Relaxed surfaces of Ti3ZnO (Cmcm)

Miller indices refer to the conventional cell with roughly a = 3.1 Å, b = 10.5 Å, c = 8.3 Å. A slab's termination, or an adsorbate's site, needn't be the most stable one. Unless it was free, the lattice is the bulk crystal's, which may come from another functional.

A (130) slab (8 O, 24 Ti and 8 Zn atoms), relaxed in r2SCAN:
40
Lattice="6.9745 0 0 0 8.3209 0 0 0 22.7583" pbc="T T F"
Zn 1.893 6.241 7.418
O 4.912 0.04 7.783
O 4.912 4.121 7.783
Ti 6.896 4.451 7.79
Ti 4.534 6.241 7.792
Ti 6.896 8.03 7.79
Zn 0.914 2.08 8.194
Ti 2.948 0.366 8.28
Ti 5.207 2.08 8.346
Ti 2.948 3.795 8.28
Zn 6.922 6.241 9.654
Ti 4.929 4.473 9.935
Ti 4.929 8.009 9.935
Ti 2.639 6.241 9.951
O 2.887 0.026 10.289
O 2.887 4.135 10.289
Ti 0.851 0.373 10.391
Ti 0.851 3.788 10.391
Ti 3.27 2.08 10.534
Zn 5.853 2.08 10.86
Zn 4.884 6.241 11.898
Ti 0.493 6.241 12.224
Ti 2.912 4.533 12.367
Ti 2.912 7.948 12.367
O 0.876 4.186 12.469
O 0.876 8.295 12.469
Ti 5.809 0.312 12.823
Ti 1.124 2.08 12.807
Ti 5.809 3.848 12.823
Zn 3.815 2.08 13.104
Ti 5.53 6.241 14.413
Ti 0.816 4.526 14.479
Ti 0.816 7.955 14.479
Zn 2.849 6.241 14.565
Ti 3.842 0.291 14.968
Ti 6.204 2.08 14.967
Ti 3.842 3.87 14.968
O 5.825 4.2 14.975
O 5.825 8.281 14.975
Zn 1.871 2.08 15.34

A (130) slab with F added as an adsorbate (1 F, 8 O, 24 Ti and 8 Zn atoms), relaxed in r2SCAN with the first 20 atoms held:
41
Lattice="6.9745 0 0 0 8.3209 0 0 0 22.7583" pbc="T T F"
Zn 1.893 6.241 6.168
O 4.912 0.04 6.533
O 4.912 4.121 6.533
Ti 6.896 4.451 6.54
Ti 4.534 6.241 6.542
Ti 6.896 8.03 6.54
Zn 0.914 2.08 6.944
Ti 2.948 0.366 7.03
Ti 2.948 3.795 7.03
Ti 5.207 2.08 7.096
Zn 6.922 6.241 8.404
Ti 4.929 4.473 8.685
Ti 2.639 6.241 8.701
Ti 4.929 8.009 8.685
O 2.887 0.026 9.039
O 2.887 4.135 9.039
Ti 0.851 0.373 9.141
Ti 0.851 3.788 9.141
Ti 3.27 2.08 9.284
Zn 5.853 2.08 9.61
Zn 4.89 6.241 10.65
Ti 0.504 6.241 10.986
Ti 2.922 4.536 11.122
Ti 2.922 7.945 11.123
O 0.881 4.188 11.22
O 0.881 8.294 11.22
Ti 1.137 2.08 11.501
Ti 5.809 0.306 11.568
Ti 5.809 3.855 11.568
Zn 3.823 2.08 11.824
Ti 0.843 4.503 13.232
Ti 5.523 6.241 13.168
Ti 0.843 7.979 13.232
Zn 2.877 6.241 13.348
Ti 6.212 2.08 13.696
O 5.866 4.236 13.7
O 5.866 8.245 13.7
Ti 3.869 0.367 13.775
Ti 3.869 3.793 13.775
Zn 1.8 2.08 13.978
F 4.673 2.08 14.994

A (130) slab with F added as an adsorbate (1 F, 8 O, 24 Ti and 8 Zn atoms), relaxed in r2SCAN with the first 20 atoms held:
41
Lattice="6.9745 0 0 0 8.3209 0 0 0 22.7583" pbc="T T F"
Zn 1.893 6.241 6.168
O 4.912 0.04 6.533
O 4.912 4.121 6.533
Ti 6.896 4.451 6.54
Ti 4.534 6.241 6.542
Ti 6.896 8.03 6.54
Zn 0.914 2.08 6.944
Ti 2.948 0.366 7.03
Ti 2.948 3.795 7.03
Ti 5.207 2.08 7.096
Zn 6.922 6.241 8.404
Ti 4.929 4.473 8.685
Ti 2.639 6.241 8.701
Ti 4.929 8.009 8.685
O 2.887 0.026 9.039
O 2.887 4.135 9.039
Ti 0.851 0.373 9.141
Ti 0.851 3.788 9.141
Ti 3.27 2.08 9.284
Zn 5.853 2.08 9.61
Zn 4.872 6.241 10.702
Ti 0.506 6.241 10.971
Ti 2.908 4.504 11.1
Ti 2.908 7.978 11.1
O 0.884 4.188 11.244
O 0.884 8.293 11.244
Ti 5.828 0.309 11.569
Ti 1.134 2.08 11.562
Ti 5.828 3.852 11.569
Zn 3.835 2.081 11.83
Zn 2.964 6.241 13.174
Ti 5.59 6.241 13.25
Ti 0.846 4.576 13.271
Ti 0.846 7.905 13.271
O 5.801 0.048 13.707
Ti 3.832 0.301 13.699
Ti 6.244 2.08 13.717
Ti 3.832 3.86 13.699
O 5.8 4.112 13.707
Zn 1.886 2.08 14.095
F 0.232 6.241 14.5

A (130) slab with F added as an adsorbate (1 F, 8 O, 24 Ti and 8 Zn atoms), relaxed in r2SCAN with the first 20 atoms held:
41
Lattice="6.9745 0 0 0 8.3209 0 0 0 22.7583" pbc="T T F"
Zn 1.893 6.241 6.168
O 4.912 0.04 6.533
O 4.912 4.121 6.533
Ti 6.896 4.451 6.54
Ti 4.534 6.241 6.542
Ti 6.896 8.03 6.54
Zn 0.914 2.08 6.944
Ti 2.948 0.366 7.03
Ti 2.948 3.795 7.03
Ti 5.207 2.08 7.096
Zn 6.922 6.241 8.404
Ti 4.929 4.473 8.685
Ti 2.639 6.241 8.701
Ti 4.929 8.009 8.685
O 2.887 0.026 9.039
O 2.887 4.135 9.039
Ti 0.851 0.373 9.141
Ti 0.851 3.788 9.141
Ti 3.27 2.08 9.284
Zn 5.853 2.08 9.61
Zn 4.871 6.24 10.663
Ti 0.506 6.25 10.98
Ti 2.918 4.5 11.107
Ti 2.891 7.954 11.074
O 0.865 0.001 11.22
O 0.871 4.196 11.213
Ti 5.816 0.295 11.548
Ti 1.107 2.091 11.517
Ti 5.802 3.842 11.573
Zn 3.799 2.027 11.935
Ti 0.828 4.539 13.222
Ti 5.544 6.246 13.166
Zn 2.869 6.274 13.231
Ti 0.822 7.971 13.229
Ti 6.188 2.093 13.703
Ti 3.837 3.899 13.714
O 5.831 4.208 13.722
O 5.853 8.29 13.678
Zn 1.865 2.117 14.008
Ti 3.872 0.276 14.055
F 3.907 0.133 15.838
